Relaxed surfaces of Sr2CoSi2O7 (P-421m)

Miller indices refer to the conventional cell with roughly a = 8.1 Å, c = 5.2 Å. A slab's termination, or an adsorbate's site, needn't be the most stable one. Unless it was free, the lattice is the bulk crystal's, which may come from another functional.

A (101) slab with O2H added as an adsorbate (4 Co, 1 H, 30 O, 8 Si and 8 Sr atoms, net moment 1 μB), relaxed in r2SCAN+U with the first 13 atoms held:
51
Lattice="8.0359 0 0 0 9.5529 0 0 0 25.349" pbc="T T F"
O 6.63 9.242 6.573
Sr 6.969 6.96 6.815
O 1.018 7.263 7.74
Si 6.836 0.603 7.846
O 7.399 2.105 7.855
O 4.846 7.169 8.026
Co 4.116 8.879 8.413
O 5.449 0.648 8.792
O 7.895 9.376 8.929
Si 1.043 8.197 9.003
O 6.518 5.523 9.089
Sr 5.59 3.097 9.157
O 2.405 9.085 9.293
Si 5.122 6.325 9.393
O 4 5.114 9.487
Sr 1.165 1.938 9.74
O 1.459 4.362 9.952
Co 0.022 5.605 10.376
O 0.666 7.482 10.435
Si 2.938 4.465 10.585
O 3.442 2.9 10.702
O 5.097 7.249 10.721
O 7.009 2.425 10.964
Sr 6.708 9.244 11.12
Sr 2.723 8.148 11.683
O 3.015 5.322 11.948
O 1.116 0.625 12.026
O 7.451 4.864 12.174
Si 6.932 3.306 12.313
O 4.687 0.362 12.437
Co 3.988 2.221 12.518
O 5.457 3.428 12.946
Sr 5.214 5.844 13.162
Si 1.069 1.429 13.415
O 7.981 2.638 13.411
O 6.514 8.417 13.54
O 2.447 2.218 13.829
Sr 1.469 4.717 13.777
O 1.531 7.262 13.81
O 3.986 7.99 13.949
Si 5.108 9.228 13.863
Co 0.093 8.273 14.555
O 0.768 0.465 14.708
O 3.354 5.707 14.943
Si 2.835 7.21 14.882
O 5.002 0.57 15.15
O 7.502 6.863 15.646
Sr 2.881 0.82 15.987
O 0.472 6.053 16.243
O 2.407 8.041 16.176
H 1.134 6.724 16.556

A (101) slab with O2H added as an adsorbate (4 Co, 1 H, 30 O, 8 Si and 8 Sr atoms, net moment 1 μB), relaxed in r2SCAN+U with the first 13 atoms held:
51
Lattice="8.0359 0 0 0 9.5529 0 0 0 25.349" pbc="T T F"
O 6.63 9.242 6.573
Sr 6.969 6.96 6.815
O 1.018 7.263 7.74
Si 6.836 0.603 7.846
O 7.399 2.105 7.855
O 4.846 7.169 8.026
Co 4.116 8.879 8.413
O 5.449 0.648 8.792
O 7.895 9.376 8.929
Si 1.043 8.197 9.003
O 6.518 5.523 9.089
Sr 5.59 3.097 9.157
O 2.405 9.085 9.293
Si 5.127 6.341 9.404
O 4.011 5.113 9.527
Sr 1.165 1.92 9.752
O 1.498 4.335 10.08
Co 0.021 5.602 10.372
O 0.669 7.47 10.43
Si 2.985 4.511 10.681
O 5.096 7.312 10.689
O 3.524 2.936 10.849
O 6.978 2.417 10.957
Sr 6.69 9.239 11.134
Sr 2.721 8.104 11.731
O 1.106 0.656 11.972
O 3.091 5.378 12.018
O 7.365 4.873 12.144
Si 6.942 3.306 12.293
O 4.551 0.481 12.453
Co 4.01 2.284 12.59
O 5.452 3.356 12.976
Si 1.075 1.44 13.371
O 8.004 2.674 13.379
Sr 5.342 5.905 13.499
O 6.468 8.635 13.504
O 2.481 2.299 13.661
Sr 1.43 4.826 13.788
O 1.602 7.285 13.816
Si 5.06 9.328 13.891
O 4.024 8.031 14.009
Co 0.075 8.262 14.579
O 0.865 0.541 14.686
Si 2.827 7.252 14.932
O 3.357 5.743 15.029
O 4.874 0.754 15.109
O 7.214 6.609 15.213
O 0.099 5.669 15.874
Sr 2.793 0.817 16.091
O 2.417 8.089 16.222
H 0.566 6.25 16.493

A (101) slab with O2H added as an adsorbate (4 Co, 1 H, 30 O, 8 Si and 8 Sr atoms, net moment 1 μB), relaxed in r2SCAN+U with the first 13 atoms held:
51
Lattice="8.0359 0 0 0 9.5529 0 0 0 25.349" pbc="T T F"
O 6.63 9.242 6.573
Sr 6.969 6.96 6.815
O 1.018 7.263 7.74
Si 6.836 0.603 7.846
O 7.399 2.105 7.855
O 4.846 7.169 8.026
Co 4.116 8.879 8.413
O 5.449 0.648 8.792
O 7.895 9.376 8.929
Si 1.043 8.197 9.003
O 6.518 5.523 9.089
Sr 5.59 3.097 9.157
O 2.405 9.085 9.293
O 3.998 5.11 9.449
Si 5.12 6.323 9.386
Sr 1.16 1.931 9.744
O 1.454 4.359 9.933
Co 0.021 5.604 10.361
O 0.66 7.482 10.435
Si 2.938 4.474 10.548
O 3.447 2.914 10.687
O 5.093 7.23 10.723
O 7.01 2.422 10.969
Sr 6.717 9.219 11.149
Sr 2.664 8.163 11.719
O 3.013 5.366 11.894
O 1.116 0.627 12.044
O 7.464 4.868 12.164
Si 6.945 3.309 12.314
O 4.654 0.316 12.403
Co 4.032 2.202 12.478
O 5.465 3.445 12.936
Sr 5.209 5.88 13.084
Si 1.105 1.446 13.431
O 7.999 2.65 13.41
O 6.423 8.297 13.546
Sr 1.536 4.691 13.675
O 2.487 2.286 13.762
Si 5.078 9.182 13.835
O 3.876 8.012 13.968
O 1.426 7.16 14.058
Co 8.024 8.373 14.724
O 0.902 0.54 14.754
Si 2.819 7.156 14.918
O 3.387 5.674 14.976
O 5.023 0.587 15.081
Sr 2.966 0.991 15.942
O 2.621 8.054 16.289
O 7.485 7.645 16.479
H 1.751 7.778 16.788
O 0.416 7.362 17.34

A (101) slab with O2H added as an adsorbate (4 Co, 1 H, 30 O, 8 Si and 8 Sr atoms, net moment 1 μB), relaxed in r2SCAN+U with the first 13 atoms held:
51
Lattice="8.0359 0 0 0 9.5529 0 0 0 25.349" pbc="T T F"
O 6.63 9.242 6.573
Sr 6.969 6.96 6.815
O 1.018 7.263 7.74
Si 6.836 0.603 7.846
O 7.399 2.105 7.855
O 4.846 7.169 8.026
Co 4.116 8.879 8.413
O 5.449 0.648 8.792
O 7.895 9.376 8.929
Si 1.043 8.197 9.003
O 6.518 5.523 9.089
Sr 5.59 3.097 9.157
O 2.405 9.085 9.293
Si 5.122 6.325 9.391
O 4.002 5.11 9.473
Sr 1.158 1.935 9.739
O 1.46 4.359 9.956
Co 0.022 5.608 10.366
O 0.672 7.48 10.436
Si 2.945 4.465 10.572
O 3.444 2.9 10.703
O 5.098 7.242 10.722
O 7.004 2.43 10.961
Sr 6.724 9.234 11.152
Sr 2.717 8.159 11.689
O 3.025 5.341 11.926
O 1.095 0.617 12.026
O 7.447 4.872 12.165
Si 6.92 3.316 12.306
O 4.68 0.323 12.45
Co 4 2.187 12.509
O 5.442 3.434 12.934
Sr 5.232 5.873 13.13
Si 1.038 1.423 13.414
O 7.975 2.658 13.399
O 6.54 8.413 13.572
Sr 1.528 4.669 13.684
O 2.435 2.211 13.798
O 1.458 7.202 13.869
O 3.953 7.945 13.935
Si 5.114 9.177 13.877
O 0.721 0.505 14.72
Co 0.141 8.246 14.702
Si 2.795 7.217 14.918
O 3.287 5.705 15.04
O 4.97 0.525 15.159
O 6.225 6.443 15.57
Sr 2.86 0.885 15.968
O 7.354 7.184 16.021
O 2.364 8.15 16.126
H 5.653 6.411 16.349

A (101) slab with O2H added as an adsorbate (4 Co, 1 H, 30 O, 8 Si and 8 Sr atoms, net moment 1 μB), relaxed in r2SCAN+U with the first 13 atoms held:
51
Lattice="8.0359 0 0 0 9.5529 0 0 0 25.349" pbc="T T F"
O 6.63 9.242 6.573
Sr 6.969 6.96 6.815
O 1.018 7.263 7.74
Si 6.836 0.603 7.846
O 7.399 2.105 7.855
O 4.846 7.169 8.026
Co 4.116 8.879 8.413
O 5.449 0.648 8.792
O 7.895 9.376 8.929
Si 1.043 8.197 9.003
O 6.518 5.523 9.089
Sr 5.59 3.097 9.157
O 2.405 9.085 9.293
Si 5.121 6.324 9.39
O 4.002 5.111 9.476
Sr 1.166 1.934 9.741
O 1.458 4.361 9.92
Co 0.026 5.603 10.363
O 0.662 7.481 10.435
Si 2.93 4.47 10.564
O 3.435 2.91 10.707
O 5.096 7.24 10.722
O 7.017 2.429 10.965
Sr 6.699 9.253 11.112
Sr 2.686 8.151 11.71
O 2.987 5.351 11.918
O 1.104 0.618 12.036
O 7.478 4.863 12.17
Si 6.939 3.312 12.314
O 4.65 0.339 12.389
Co 3.998 2.211 12.515
O 5.454 3.447 12.923
Sr 5.223 5.879 13.086
Si 1.063 1.426 13.424
O 7.977 2.64 13.422
O 6.508 8.437 13.512
Sr 1.532 4.708 13.739
O 2.443 2.226 13.816
Si 5.08 9.218 13.824
O 3.963 7.969 13.911
O 1.468 7.241 14.027
Co 0.014 8.308 14.647
O 0.772 0.463 14.721
O 3.381 5.723 15.013
Si 2.863 7.24 14.985
O 4.996 0.608 15.075
O 6.556 6.21 15.5
Sr 2.924 0.884 16.012
H 5.737 6.201 16.026
O 7.222 7.369 16.024
O 2.657 8.159 16.25

A (101) slab with O2H added as an adsorbate (4 Co, 1 H, 30 O, 8 Si and 8 Sr atoms, net moment 1 μB), relaxed in r2SCAN+U with the first 13 atoms held:
51
Lattice="8.0359 0 0 0 9.5529 0 0 0 25.349" pbc="T T F"
O 6.63 9.242 6.573
Sr 6.969 6.96 6.815
O 1.018 7.263 7.74
Si 6.836 0.603 7.846
O 7.399 2.105 7.855
O 4.846 7.169 8.026
Co 4.116 8.879 8.413
O 5.449 0.648 8.792
O 7.895 9.376 8.929
Si 1.043 8.197 9.003
O 6.518 5.523 9.089
Sr 5.59 3.097 9.157
O 2.405 9.085 9.293
O 3.998 5.11 9.448
Si 5.119 6.323 9.386
Sr 1.16 1.931 9.745
O 1.454 4.359 9.928
Co 0.021 5.603 10.361
O 0.66 7.482 10.435
Si 2.936 4.474 10.546
O 3.446 2.915 10.686
O 5.092 7.23 10.723
O 7.012 2.421 10.969
Sr 6.717 9.219 11.147
Sr 2.664 8.163 11.716
O 3.009 5.367 11.891
O 1.116 0.624 12.049
O 7.467 4.866 12.164
Si 6.948 3.308 12.315
O 4.653 0.315 12.4
Co 4.033 2.202 12.477
O 5.467 3.443 12.935
Sr 5.205 5.877 13.078
Si 1.109 1.446 13.435
O 8.001 2.649 13.413
O 6.418 8.294 13.544
Sr 1.539 4.69 13.678
O 2.491 2.289 13.761
Si 5.07 9.178 13.831
O 3.87 8.006 13.958
O 1.416 7.151 14.091
Co 8.011 8.381 14.719
O 0.911 0.542 14.761
Si 2.823 7.154 14.928
O 3.397 5.673 14.977
O 5.02 0.579 15.08
Sr 2.97 0.994 15.951
O 2.654 8.061 16.293
O 7.495 7.727 16.533
H 1.766 7.846 16.797
O 0.441 7.577 17.41

A (101) slab with O2H added as an adsorbate (4 Co, 1 H, 30 O, 8 Si and 8 Sr atoms, net moment 1 μB), relaxed in r2SCAN+U with the first 13 atoms held:
51
Lattice="8.0359 0 0 0 9.5529 0 0 0 25.349" pbc="T T F"
O 6.63 9.242 6.573
Sr 6.969 6.96 6.815
O 1.018 7.263 7.74
Si 6.836 0.603 7.846
O 7.399 2.105 7.855
O 4.846 7.169 8.026
Co 4.116 8.879 8.413
O 5.449 0.648 8.792
O 7.895 9.376 8.929
Si 1.043 8.197 9.003
O 6.518 5.523 9.089
Sr 5.59 3.097 9.157
O 2.405 9.085 9.293
Si 5.121 6.324 9.39
O 4.002 5.11 9.475
Sr 1.166 1.934 9.745
O 1.457 4.362 9.921
Co 0.024 5.601 10.366
O 0.661 7.48 10.434
Si 2.93 4.472 10.565
O 3.434 2.911 10.71
O 5.096 7.239 10.722
O 7.019 2.432 10.966
Sr 6.699 9.253 11.11
Sr 2.681 8.15 11.712
O 2.989 5.354 11.918
O 1.101 0.617 12.037
O 7.483 4.865 12.176
Si 6.942 3.313 12.317
O 4.641 0.337 12.377
Co 3.999 2.211 12.517
O 5.454 3.449 12.92
Sr 5.225 5.882 13.084
Si 1.062 1.423 13.427
O 7.977 2.638 13.425
O 6.498 8.431 13.501
Sr 1.542 4.705 13.739
O 2.442 2.228 13.814
Si 5.073 9.218 13.813
O 3.953 7.972 13.909
O 1.46 7.231 14.044
Co 0 8.307 14.646
O 0.78 0.46 14.724
O 3.39 5.723 15.017
Si 2.861 7.239 14.99
O 4.992 0.617 15.058
O 6.485 6.26 15.536
Sr 2.925 0.878 16.013
H 5.653 6.271 16.042
O 7.16 7.414 16.031
O 2.676 8.152 16.263

A (101) slab (4 Co, 28 O, 8 Si and 8 Sr atoms), relaxed in r2SCAN+U with the first 13 atoms held:
48
Lattice="8.0359 0 0 0 9.5529 0 0 0 25.349" pbc="T T F"
O 6.63 9.242 6.573
Sr 6.969 6.96 6.815
O 1.018 7.263 7.74
Si 6.836 0.603 7.846
O 7.399 2.105 7.855
O 4.846 7.169 8.026
Co 4.116 8.879 8.413
O 5.449 0.648 8.792
O 7.895 9.376 8.929
Si 1.043 8.197 9.003
O 6.518 5.523 9.089
Sr 5.59 3.097 9.157
O 2.405 9.085 9.293
O 4 5.1 9.444
Si 5.117 6.318 9.384
Sr 1.155 1.927 9.753
O 1.454 4.351 9.917
Co 0.025 5.602 10.358
O 0.659 7.482 10.434
Si 2.935 4.463 10.539
O 3.441 2.903 10.689
O 5.081 7.231 10.717
O 7.026 2.434 10.967
Sr 6.697 9.215 11.133
Sr 2.68 8.132 11.714
O 3.007 5.36 11.88
O 1.06 0.562 12.133
O 7.46 4.892 12.157
Si 6.953 3.333 12.308
O 4.675 0.313 12.409
Co 4.043 2.193 12.489
O 5.472 3.445 12.928
Sr 5.173 5.869 13.095
O 8.017 2.695 13.404
Si 1.099 1.477 13.464
O 6.422 8.266 13.553
Sr 1.573 4.697 13.692
O 2.5 2.271 13.757
Si 5.059 9.152 13.842
O 3.877 7.973 13.915
O 1.431 7.146 14.056
Co 0.099 8.471 14.428
O 0.827 0.627 14.823
O 3.383 5.69 14.99
Si 2.819 7.192 14.999
O 5.033 0.535 15.103
Sr 2.951 0.836 16.034
O 2.616 8.106 16.273
